Relaxed structures: P63mc BeO(10-10) on Pna21 ZnGeN2(120)

6 cells of BeO(10-10) on 1 of ZnGeN2(120), with [1-210] along [001]; the film is strained by −3.6% and −3.6% in the plane and +1.7% along its normal. The learned potential PET-MAD placed the film on the substrate, for up to three pairs of terminations. DFT then relaxed up to 6 Å on each side of the interface, with the rest of the substrate held and the rest of the film rigid, and the same atoms of each slab alone.

The interface (84 Be, 28 Ge, 56 N, 84 O and 28 Zn atoms), relaxed in r2SCAN+rVV10:
280
Lattice="5.1819 0 0 0 12.6315 0 0 0 48" pbc="T T F"
N 3.259 1.27 6.676
N 3.144 10.575 6.737
N 3.312 4.528 6.902
N 3.149 7.552 6.959
Zn 4.992 10.712 7.02
Ge 4.92 1.263 7.097
Zn 5.046 7.581 7.108
Ge 5.034 4.415 7.154
N 0.6 2.831 7.548
Zn 2.563 12.243 7.502
Zn 2.576 2.815 7.633
N 0.751 5.887 7.63
Ge 2.614 6.019 7.726
Ge 2.618 9.168 7.692
N 0.573 12.432 7.779
N 0.742 9.143 7.867
N 3.135 5.905 9.538
N 3.318 9.197 9.472
Ge 5.167 9.221 9.584
Ge 5.171 12.347 9.596
N 3.325 12.457 9.6
N 3.146 2.844 9.687
Zn 5.16 2.831 9.695
Zn 5.158 6.048 9.657
N 0.58 10.79 10.389
N 0.744 1.166 10.466
Ge 2.61 1.251 10.506
Ge 2.598 4.423 10.511
Zn 2.601 7.632 10.491
N 0.569 7.736 10.546
Zn 2.614 10.775 10.485
N 0.73 4.434 10.617
N 3.322 4.525 12.215
N 3.152 1.218 12.297
Zn 0.004 1.337 12.347
Ge 0 4.523 12.326
Ge 0 7.679 12.323
Zn 0.004 10.805 12.337
N 3.322 7.778 12.376
N 3.152 10.791 12.466
N 0.561 6.105 13.14
N 0.731 9.119 13.231
Zn 2.595 2.927 13.259
N 0.561 3.047 13.309
Zn 2.595 6.091 13.269
Ge 2.591 9.217 13.283
Ge 2.591 12.373 13.28
N 0.731 12.371 13.392
N 3.322 12.472 14.979
Ge 0 2.995 15.088
N 3.322 3.093 15.14
Zn 0.004 6.121 15.102
N 3.152 9.165 15.062
Zn 0.004 9.284 15.112
Ge 0 12.47 15.091
N 3.152 6.107 15.231
N 0.561 1.421 15.905
Zn 2.595 1.407 16.034
N 0.731 4.434 15.995
Ge 2.591 4.533 16.048
Ge 2.591 7.689 16.045
Zn 2.595 10.874 16.024
N 0.561 10.994 16.074
N 0.731 7.687 16.156
N 3.322 7.787 17.744
N 3.152 4.481 17.826
Zn 0.004 1.437 17.866
Zn 0.004 4.6 17.876
Ge 0 7.786 17.855
Ge 0 10.942 17.852
N 3.322 11.04 17.905
N 3.152 1.423 17.995
N 0.561 9.368 18.669
Ge 2.591 3.005 18.809
Zn 2.595 6.19 18.788
N 0.561 6.31 18.838
Zn 2.595 9.354 18.798
N 0.731 12.381 18.76
Ge 2.591 12.48 18.812
N 0.731 3.003 18.921
N 3.314 3.091 20.527
Ge 0.001 3.091 20.606
Ge 0.012 6.268 20.631
N 3.15 12.423 20.598
Zn 0.005 12.487 20.637
N 3.327 6.344 20.668
Zn 0.013 9.35 20.665
N 3.16 9.364 20.742
N 0.561 4.679 21.405
N 0.539 1.581 21.498
Zn 2.576 4.669 21.511
Ge 2.574 7.795 21.519
Zn 2.578 1.489 21.582
N 0.725 7.676 21.591
Ge 2.582 10.944 21.558
N 0.73 10.901 21.698
Ge 0.061 1.532 23.305
N 3.139 7.746 23.328
N 3.337 10.989 23.266
Zn 5.181 4.658 23.385
Ge 0.024 11.053 23.449
N 3.38 1.641 23.563
N 3.204 4.745 23.611
Zn 5.124 7.881 23.789
N 0.821 3.003 23.971
Zn 2.373 9.421 24.042
N 0.639 0.026 24.063
Ge 2.368 6.299 24.106
Ge 2.548 3.139 24.232
Zn 2.567 12.52 24.285
N 0.658 6.118 24.501
N 0.515 9.652 24.543
O 2.807 3.195 26.209
Be 0.317 6.038 26.218
Be 0.282 10.092 26.228
O 2.818 7.429 26.296
O 2.816 11.712 26.299
O 0.218 3.21 26.486
O 0.227 7.527 26.509
O 0.226 11.625 26.476
Be 0.236 1.728 26.565
Be 2.828 1.714 26.653
Be 2.849 5.993 26.729
Be 2.829 10.231 26.664
Be 1.482 3.773 27.12
Be 4.146 3.783 27.098
O 4.165 5.36 27.111
Be 1.521 7.996 27.129
Be 4.121 7.996 27.118
O 4.115 9.586 27.144
Be 1.489 12.139 27.125
Be 4.147 12.138 27.119
O 1.532 1.135 27.191
O 4.12 1.133 27.187
O 1.542 5.353 27.169
O 1.557 9.586 27.194
O 1.544 3.252 28.718
O 4.094 3.259 28.711
Be 4.15 5.879 28.745
O 1.543 7.466 28.739
O 4.102 7.468 28.733
Be 4.136 10.076 28.742
O 1.538 11.683 28.742
O 4.104 11.679 28.737
Be 1.526 1.656 28.793
Be 4.12 1.66 28.788
Be 1.517 5.878 28.759
Be 1.52 10.079 28.759
Be 0.229 3.752 29.524
Be 2.822 3.766 29.54
O 2.833 5.363 29.541
Be 0.232 7.965 29.524
Be 2.824 7.972 29.545
Be 0.229 12.161 29.532
Be 2.823 12.165 29.545
O 0.23 1.153 29.56
O 2.824 1.153 29.563
O 0.237 5.354 29.554
O 0.233 9.571 29.557
O 2.829 9.578 29.557
Be 0.233 1.656 31.114
Be 2.824 1.656 31.114
O 0.233 3.257 31.097
O 2.824 3.257 31.097
Be 0.233 5.867 31.114
Be 2.824 5.867 31.114
O 0.233 7.467 31.097
O 2.824 7.467 31.097
Be 0.233 10.077 31.114
Be 2.824 10.077 31.114
O 0.233 11.678 31.097
O 2.824 11.678 31.097
O 1.529 1.152 31.927
O 4.12 1.152 31.927
Be 1.529 3.762 31.909
Be 4.12 3.762 31.909
O 1.529 5.362 31.927
O 4.12 5.362 31.927
Be 1.529 7.972 31.909
Be 4.12 7.972 31.909
O 1.529 9.573 31.927
O 4.12 9.573 31.927
Be 1.529 12.183 31.909
Be 4.12 12.183 31.909
Be 1.528 1.656 33.481
Be 4.12 1.656 33.481
O 1.529 3.257 33.464
O 4.12 3.257 33.464
Be 1.528 5.867 33.481
Be 4.12 5.867 33.481
O 1.529 7.467 33.464
O 4.12 7.467 33.464
Be 1.528 10.077 33.481
Be 4.12 10.077 33.481
O 1.529 11.678 33.464
O 4.12 11.678 33.464
O 0.233 1.152 34.294
O 2.824 1.152 34.294
Be 0.233 3.762 34.276
Be 2.824 3.762 34.276
O 0.233 5.362 34.294
O 2.824 5.362 34.294
Be 0.233 7.972 34.276
Be 2.824 7.972 34.276
O 0.233 9.573 34.294
O 2.824 9.573 34.294
Be 0.233 12.183 34.276
Be 2.824 12.183 34.276
Be 0.233 1.656 35.848
Be 2.824 1.656 35.848
O 0.233 3.257 35.831
O 2.824 3.257 35.831
Be 0.233 5.867 35.848
Be 2.824 5.867 35.848
O 0.233 7.467 35.831
O 2.824 7.467 35.831
Be 0.233 10.077 35.848
Be 2.824 10.077 35.848
O 0.233 11.678 35.831
O 2.824 11.678 35.831
Be 1.529 3.762 36.643
Be 4.12 3.762 36.643
Be 1.529 7.972 36.643
Be 4.12 7.972 36.643
Be 1.529 12.183 36.643
Be 4.12 12.183 36.643
O 1.529 1.152 36.661
O 4.12 1.152 36.661
O 1.529 5.362 36.661
O 4.12 5.362 36.661
O 1.529 9.573 36.661
O 4.12 9.573 36.661
Be 1.529 1.647 38.223
Be 4.12 1.647 38.223
O 1.528 3.254 38.193
O 4.119 3.254 38.193
Be 1.529 5.858 38.223
Be 4.12 5.858 38.223
O 1.528 7.465 38.193
O 4.119 7.465 38.193
Be 1.529 10.068 38.223
Be 4.12 10.068 38.223
O 1.528 11.675 38.193
O 4.119 11.675 38.193
O 0.233 1.15 39.022
O 2.824 1.15 39.022
Be 0.233 3.773 38.963
Be 2.824 3.773 38.963
O 0.233 5.361 39.022
O 2.824 5.361 39.022
Be 0.233 7.984 38.963
Be 2.824 7.984 38.963
O 0.233 9.571 39.022
O 2.824 9.571 39.022
Be 0.233 12.194 38.963
Be 2.824 12.194 38.963
O 0.233 3.251 40.567
O 2.824 3.251 40.567
O 0.233 7.462 40.567
O 2.824 7.462 40.567
O 0.233 11.672 40.567
O 2.824 11.672 40.567
Be 0.23 1.647 40.675
Be 2.821 1.647 40.675
Be 0.23 5.857 40.675
Be 2.821 5.857 40.675
Be 0.23 10.068 40.675
Be 2.821 10.068 40.675
Be 1.528 3.893 41.113
Be 4.119 3.893 41.113
Be 1.528 8.104 41.113
Be 4.119 8.104 41.113
Be 1.528 12.314 41.113
Be 4.119 12.314 41.113
O 1.526 1.142 41.381
O 4.117 1.142 41.381
O 1.526 5.352 41.381
O 4.117 5.352 41.381
O 1.526 9.563 41.381
O 4.117 9.563 41.381

The strained slab of P63mc BeO(10-10) alone (84 Be and 84 O atoms), relaxed in r2SCAN+rVV10:
168
Lattice="5.1819 0 0 0 12.6315 0 0 0 28.8" pbc="T T F"
O 0.222 3.24 6.883
O 2.813 3.24 6.883
O 0.222 7.451 6.883
O 2.813 7.451 6.883
O 0.222 11.661 6.883
O 2.813 11.661 6.883
Be 0.222 1.782 7.139
Be 2.813 1.782 7.139
Be 0.222 5.993 7.139
Be 2.813 5.993 7.139
Be 0.222 10.203 7.139
Be 2.813 10.203 7.139
Be 1.518 3.746 7.584
Be 4.109 3.746 7.584
Be 1.518 7.957 7.584
Be 4.109 7.957 7.584
Be 1.518 12.167 7.584
Be 4.109 12.167 7.584
O 1.518 1.143 7.694
O 4.109 1.143 7.694
O 1.518 5.354 7.694
O 4.109 5.353 7.694
O 1.518 9.564 7.694
O 4.109 9.564 7.694
O 1.518 3.247 9.248
O 4.109 3.248 9.248
O 1.518 7.457 9.248
O 4.109 7.458 9.248
O 1.518 11.668 9.248
O 4.109 11.669 9.248
Be 1.518 1.656 9.303
Be 4.109 1.656 9.303
Be 1.518 5.866 9.303
Be 4.109 5.867 9.303
Be 1.518 10.077 9.303
Be 4.109 10.077 9.303
Be 0.223 3.74 10.048
Be 2.813 3.74 10.048
Be 0.223 7.951 10.048
Be 2.813 7.951 10.048
Be 0.223 12.162 10.048
Be 2.814 12.162 10.048
O 0.223 1.141 10.08
O 2.814 1.141 10.08
O 0.222 5.351 10.08
O 2.814 5.351 10.08
O 0.223 9.562 10.08
O 2.814 9.562 10.08
Be 0.223 1.647 11.635
Be 2.814 1.647 11.635
O 0.223 3.247 11.618
O 2.814 3.247 11.618
Be 0.223 5.857 11.635
Be 2.814 5.857 11.635
O 0.223 7.457 11.618
O 2.814 7.457 11.618
Be 0.223 10.068 11.635
Be 2.814 10.068 11.635
O 0.223 11.668 11.618
O 2.814 11.668 11.618
O 1.519 1.142 12.449
O 4.109 1.142 12.449
Be 1.519 3.752 12.431
Be 4.109 3.752 12.431
O 1.519 5.353 12.449
O 4.109 5.353 12.449
Be 1.519 7.963 12.431
Be 4.109 7.963 12.431
O 1.519 9.563 12.449
O 4.109 9.563 12.449
Be 1.519 12.173 12.431
Be 4.109 12.173 12.431
Be 1.518 1.647 14.002
Be 4.109 1.647 14.002
O 1.519 3.247 13.985
O 4.109 3.247 13.985
Be 1.518 5.857 14.002
Be 4.109 5.857 14.002
O 1.519 7.457 13.985
O 4.109 7.457 13.985
Be 1.518 10.068 14.002
Be 4.109 10.068 14.002
O 1.519 11.668 13.985
O 4.109 11.668 13.985
O 0.223 1.142 14.816
O 2.814 1.142 14.816
Be 0.223 3.752 14.798
Be 2.814 3.752 14.798
O 0.223 5.353 14.816
O 2.814 5.353 14.816
Be 0.223 7.963 14.798
Be 2.814 7.963 14.798
O 0.223 9.563 14.816
O 2.814 9.563 14.816
Be 0.223 12.173 14.798
Be 2.814 12.173 14.798
Be 0.223 1.647 16.369
Be 2.814 1.647 16.369
O 0.223 3.247 16.352
O 2.814 3.247 16.352
Be 0.223 5.857 16.369
Be 2.814 5.857 16.369
O 0.223 7.457 16.352
O 2.814 7.457 16.352
Be 0.223 10.068 16.369
Be 2.814 10.068 16.369
O 0.223 11.668 16.352
O 2.814 11.668 16.352
O 1.519 1.142 17.183
O 4.109 1.142 17.183
Be 1.519 3.752 17.165
Be 4.109 3.752 17.165
O 1.519 5.353 17.183
O 4.109 5.353 17.183
Be 1.519 7.963 17.165
Be 4.109 7.963 17.165
O 1.519 9.563 17.183
O 4.109 9.563 17.183
Be 1.519 12.173 17.165
Be 4.109 12.173 17.165
Be 1.519 1.638 18.745
Be 4.109 1.638 18.745
O 1.518 3.245 18.714
O 4.109 3.245 18.714
Be 1.519 5.848 18.745
Be 4.109 5.848 18.745
O 1.518 7.455 18.714
O 4.109 7.455 18.714
Be 1.519 10.059 18.745
Be 4.109 10.059 18.745
O 1.518 11.666 18.714
O 4.109 11.666 18.714
O 0.223 1.141 19.543
O 2.814 1.141 19.543
Be 0.223 3.763 19.484
Be 2.814 3.763 19.484
O 0.223 5.351 19.543
O 2.814 5.351 19.543
Be 0.223 7.974 19.484
Be 2.814 7.974 19.484
O 0.223 9.562 19.543
O 2.814 9.562 19.543
Be 0.223 12.184 19.484
Be 2.814 12.184 19.484
O 0.222 3.242 21.088
O 2.813 3.242 21.088
O 0.222 7.452 21.088
O 2.813 7.452 21.088
O 0.222 11.663 21.088
O 2.813 11.663 21.088
Be 0.22 1.637 21.196
Be 2.811 1.637 21.196
Be 0.22 5.847 21.196
Be 2.811 5.847 21.196
Be 0.22 10.058 21.196
Be 2.811 10.058 21.196
Be 1.518 3.884 21.635
Be 4.109 3.884 21.635
Be 1.518 8.094 21.635
Be 4.109 8.094 21.635
Be 1.518 12.305 21.635
Be 4.109 12.305 21.635
O 1.516 1.132 21.902
O 4.106 1.132 21.902
O 1.516 5.343 21.902
O 4.106 5.343 21.902
O 1.516 9.553 21.902
O 4.106 9.553 21.902
